Relaxed structures: I-4 Ni3P(110) on P-3m1 BaMg2Bi2(0001)

4 cells of Ni3P(110) on 5 of BaMg2Bi2(0001), with [001] along [1-100]; the film is strained by −2.5% and −2.9% in the plane and +3.2% along its normal. The learned potential PET-MAD placed the film on the substrate, for up to three pairs of terminations. DFT then relaxed up to 6 Å on each side of the interface, with the rest of the substrate held and the rest of the film rigid, and the same atoms of each slab alone.

The interface (15 Ba, 30 Bi, 30 Mg, 96 Ni and 32 P atoms), relaxed in r2SCAN+rVV10:
203
Lattice="0 8.4186 0 -12.1512 -4.2093 0 0 0 50.4" pbc="T T F"
Mg -9.724 -2.804 7.492
Mg -7.294 1.406 7.492
Mg -2.433 1.406 7.492
Mg -4.864 5.615 7.492
Mg -0.003 5.615 7.492
Bi -7.291 -1.402 8.045
Bi -9.722 2.807 8.045
Bi -4.861 2.807 8.045
Bi -0.001 2.807 8.045
Bi -2.431 7.017 8.045
Ba -12.149 -4.205 10.345
Ba -9.718 0.004 10.345
Ba -4.858 0.004 10.345
Ba -7.288 4.213 10.345
Ba -2.428 4.213 10.345
Bi -9.721 -2.806 12.548
Bi -7.291 1.403 12.548
Bi -2.43 1.403 12.548
Bi -4.861 5.612 12.548
Bi 0 5.612 12.548
Mg -7.291 -1.403 13.48
Mg -9.721 2.806 13.48
Mg -4.861 2.806 13.48
Mg 0 2.806 13.48
Mg -2.43 7.016 13.48
Mg -9.721 -2.806 15.495
Mg -7.291 1.403 15.495
Mg -2.43 1.403 15.495
Mg -4.861 5.612 15.495
Mg 0 5.612 15.495
Bi -7.291 -1.403 16.427
Bi -9.721 2.806 16.427
Bi -4.861 2.806 16.427
Bi 0 2.806 16.427
Bi -2.43 7.016 16.427
Ba -9.721 0 18.611
Ba -4.861 0 18.611
Ba 0 0 18.611
Ba -7.291 4.209 18.611
Ba -2.43 4.209 18.611
Bi -9.721 -2.806 20.796
Bi -7.291 1.403 20.796
Bi -2.43 1.403 20.796
Bi -4.861 5.612 20.796
Bi 0 5.612 20.796
Mg -7.291 -1.403 21.728
Mg -9.721 2.806 21.728
Mg -4.861 2.806 21.728
Mg 0 2.806 21.728
Mg -2.43 7.016 21.728
Mg -9.721 -2.806 23.743
Mg -7.291 1.403 23.743
Mg -2.43 1.403 23.743
Mg -4.861 5.612 23.743
Mg 0 5.612 23.743
Bi -7.291 -1.403 24.675
Bi -9.721 2.806 24.675
Bi -4.861 2.806 24.675
Bi 0 2.806 24.675
Bi -2.43 7.016 24.675
Ba -9.762 0.007 26.816
Ba -4.8 0.007 26.795
Ba -2.466 4.266 26.828
Ba -0.003 0.011 26.91
Ba -7.307 4.162 26.904
Bi -7.207 1.266 28.82
Bi -2.384 1.638 29.058
Bi -4.889 5.647 29.078
Bi -0.187 5.7 29.1
Mg -7.405 -1.484 29.596
Bi -9.713 5.053 29.601
Mg -11.853 -1.356 29.724
Mg -4.854 2.886 29.887
Mg -2.892 7.4 29.991
Mg -9.701 1.419 30.255
Ni -9.653 -0.994 31.408
Ni -7.303 0.294 31.54
Ni -3.526 1.235 31.606
Ni -1.254 2.281 31.627
Ni -7.276 4.463 31.644
Ni -3.586 5.413 31.58
Ni -1.142 6.471 31.591
Ni -5.739 -1.85 31.775
Ni -11.801 0.28 31.806
Ni -9.594 3.508 31.809
Ni -11.767 -3.879 31.926
P -1.825 4.359 31.992
P -7.857 -1.846 32.143
P -1.749 0.149 32.094
P -7.862 2.354 32.114
Ni -5.732 2.363 32.124
P -5.254 0.227 32.422
P -11.365 -1.79 32.517
P -11.307 2.397 32.533
P -5.28 4.466 32.534
Ni -3.464 -0.961 32.845
Ni -9.544 1.121 32.842
Ni -3.48 3.273 32.906
Ni -9.543 -2.917 33.034
Ni -0.892 3.353 33.787
Ni -6.928 5.478 33.84
Ni -0.86 7.54 33.832
Ni -7.003 1.216 33.859
Ni -2.132 1.277 33.949
Ni -2.112 5.489 33.869
Ni -8.209 -0.805 33.998
Ni -8.168 3.428 34.01
Ni -10.514 -0.823 34.323
Ni -4.438 1.252 34.269
Ni -10.482 3.391 34.343
Ni -4.4 5.474 34.313
Ni -11.719 -2.959 34.425
Ni -5.618 -0.869 34.367
Ni -11.704 1.247 34.393
Ni -5.624 3.35 34.469
Ni -3.059 -0.912 35.253
Ni -9.15 1.197 35.288
Ni -3.062 3.298 35.285
Ni -9.134 -3.012 35.363
P -1.249 4.5 35.615
P -7.304 -1.835 35.668
P -1.241 0.277 35.654
P -7.313 2.366 35.677
P -10.793 -1.967 36.228
P -4.693 0.12 36.184
P -10.778 2.233 36.219
P -4.692 4.329 36.241
Ni -6.898 0.274 36.272
Ni -0.844 2.418 36.273
Ni -6.905 4.503 36.288
Ni -0.827 6.609 36.269
Ni -11.376 0.143 36.63
Ni -11.364 4.343 36.647
Ni -5.279 6.448 36.63
Ni -9.024 -0.829 36.665
Ni -2.941 1.262 36.656
Ni -5.276 2.212 36.655
Ni -9.016 3.364 36.68
Ni -2.936 5.485 36.653
Ni -9.643 -2.932 38.036
Ni -7.278 -1.977 38.023
Ni -3.567 -0.828 38.036
Ni -1.203 0.128 38.023
Ni -9.643 1.277 38.036
Ni -7.278 2.233 38.023
Ni -3.567 3.382 38.036
Ni -1.203 4.337 38.023
Ni -11.745 -1.802 38.382
P -7.875 0.131 38.435
Ni -5.67 0.303 38.382
P -1.8 2.236 38.435
Ni -11.745 2.407 38.382
P -7.875 4.34 38.435
Ni -5.67 4.512 38.382
P -1.8 6.445 38.435
P -11.342 -3.916 39.021
P -5.266 -1.812 39.021
P -11.342 0.293 39.021
P -5.266 2.398 39.021
Ni -9.517 -0.906 39.356
Ni -3.441 1.198 39.356
Ni -9.517 3.303 39.356
Ni -3.441 5.407 39.356
Ni -6.959 -0.85 40.228
Ni -0.884 1.255 40.228
Ni -6.959 3.359 40.228
Ni -0.884 5.464 40.228
Ni -8.165 1.271 40.342
Ni -2.09 3.376 40.342
Ni -8.165 5.481 40.342
Ni -2.09 7.585 40.342
Ni -10.479 -2.965 40.756
Ni -11.697 -0.89 40.771
Ni -4.403 -0.861 40.756
Ni -10.479 1.244 40.756
Ni -5.622 1.215 40.771
Ni -11.697 3.319 40.771
Ni -4.403 3.349 40.756
Ni -5.622 5.424 40.771
Ni -9.183 -0.896 41.73
Ni -3.107 1.209 41.73
Ni -9.183 3.314 41.73
Ni -3.107 5.418 41.73
P -7.361 0.227 42.176
P -1.285 2.332 42.176
P -7.361 4.437 42.176
P -1.285 6.541 42.176
Ni -6.851 -1.854 42.58
Ni -0.775 0.25 42.58
Ni -6.851 2.355 42.58
Ni -0.775 4.46 42.58
P -10.793 0.133 42.773
P -4.717 2.238 42.773
P -10.793 4.343 42.773
P -4.717 6.447 42.773
Ni -9.058 -2.903 42.867
Ni -11.415 -1.947 42.94
Ni -2.982 -0.798 42.867
Ni -5.34 0.157 42.94
Ni -9.058 1.307 42.867
Ni -11.415 2.262 42.94
Ni -2.982 3.411 42.867
Ni -5.34 4.367 42.94

The strained slab of I-4 Ni3P(110) alone (96 Ni and 32 P atoms), relaxed in r2SCAN+rVV10:
128
Lattice="0 8.4186 0 -12.1512 -4.2093 0 0 0 25.6" pbc="T T F"
Ni -9.617 -0.797 7.226
Ni -7.241 0.173 7.17
Ni -3.541 1.308 7.227
Ni -1.165 2.277 7.17
Ni -9.617 3.412 7.227
Ni -7.241 4.382 7.169
Ni -3.541 5.517 7.226
Ni -1.165 6.487 7.17
P -7.881 -1.962 7.281
P -1.806 0.142 7.28
P -7.881 2.247 7.28
P -1.806 4.352 7.281
Ni -11.836 -3.962 7.562
Ni -5.761 -1.858 7.562
Ni -11.836 0.247 7.562
Ni -5.761 2.352 7.563
P -11.297 -1.884 7.926
P -5.221 0.221 7.926
P -11.297 2.325 7.926
P -5.221 4.43 7.926
Ni -9.473 -3.008 8.365
Ni -3.397 -0.903 8.365
Ni -9.473 1.202 8.365
Ni -3.398 3.307 8.365
Ni -8.162 -0.873 9.319
Ni -2.087 1.232 9.319
Ni -8.162 3.337 9.319
Ni -2.087 5.441 9.319
Ni -6.962 1.202 9.351
Ni -0.887 3.307 9.351
Ni -6.963 5.411 9.351
Ni -0.887 7.516 9.351
Ni -10.478 -0.844 9.761
Ni -4.402 1.261 9.76
Ni -10.478 3.366 9.761
Ni -4.402 5.47 9.761
Ni -11.707 -2.97 9.881
Ni -5.632 -0.865 9.881
Ni -11.707 1.239 9.881
Ni -5.632 3.344 9.881
Ni -9.152 -3.032 10.752
Ni -3.076 -0.927 10.752
Ni -9.152 1.178 10.752
Ni -3.076 3.283 10.752
P -7.34 -1.821 11.098
P -1.264 0.284 11.098
P -7.34 2.388 11.098
P -1.264 4.493 11.098
P -10.787 -1.983 11.669
P -4.712 0.122 11.669
Ni -6.921 0.292 11.744
P -10.787 2.226 11.669
Ni -0.845 2.397 11.744
P -4.712 4.331 11.669
Ni -6.921 4.502 11.744
Ni -0.845 6.606 11.744
Ni -9.026 -0.846 12.128
Ni -11.369 0.119 12.096
Ni -2.951 1.259 12.128
Ni -5.293 2.224 12.096
Ni -9.026 3.363 12.128
Ni -11.369 4.329 12.096
Ni -2.951 5.468 12.128
Ni -5.293 6.434 12.096
Ni -9.648 -2.94 13.491
Ni -7.283 -1.984 13.478
Ni -3.572 -0.835 13.491
Ni -1.207 0.12 13.478
Ni -9.648 1.269 13.491
Ni -7.283 2.225 13.478
Ni -3.572 3.374 13.491
Ni -1.207 4.33 13.478
Ni -11.75 -1.81 13.837
Ni -5.674 0.295 13.837
Ni -11.75 2.399 13.837
Ni -5.674 4.504 13.837
P -7.88 0.123 13.89
P -1.804 2.228 13.89
P -7.88 4.333 13.89
P -1.804 6.437 13.89
P -11.346 -3.924 14.476
P -5.271 -1.819 14.476
P -11.346 0.285 14.476
P -5.271 2.39 14.476
Ni -9.522 -0.914 14.811
Ni -3.446 1.19 14.811
Ni -9.522 3.295 14.811
Ni -3.446 5.4 14.811
Ni -6.964 -0.858 15.683
Ni -0.888 1.247 15.683
Ni -6.964 3.352 15.683
Ni -0.888 5.456 15.683
Ni -8.17 1.264 15.797
Ni -2.094 3.368 15.797
Ni -8.17 5.473 15.797
Ni -2.094 7.578 15.797
Ni -10.484 -2.973 16.211
Ni -11.702 -0.898 16.226
Ni -4.408 -0.868 16.211
Ni -10.484 1.236 16.211
Ni -5.627 1.207 16.226
Ni -11.702 3.312 16.226
Ni -4.408 3.341 16.211
Ni -5.627 5.416 16.226
Ni -9.188 -0.903 17.185
Ni -3.112 1.201 17.185
Ni -9.188 3.306 17.185
Ni -3.112 5.41 17.185
P -7.366 0.219 17.631
P -1.29 2.324 17.631
P -7.366 4.429 17.631
P -1.29 6.534 17.631
Ni -6.856 -1.862 18.035
Ni -0.78 0.243 18.035
Ni -6.856 2.347 18.035
Ni -0.78 4.452 18.035
P -10.797 0.126 18.229
P -4.722 2.23 18.229
P -10.797 4.335 18.229
P -4.722 6.44 18.229
Ni -9.063 -2.911 18.322
Ni -2.987 -0.806 18.322
Ni -9.063 1.299 18.322
Ni -2.987 3.403 18.322
Ni -11.42 -1.955 18.395
Ni -5.344 0.15 18.395
Ni -11.42 2.254 18.395
Ni -5.344 4.359 18.395
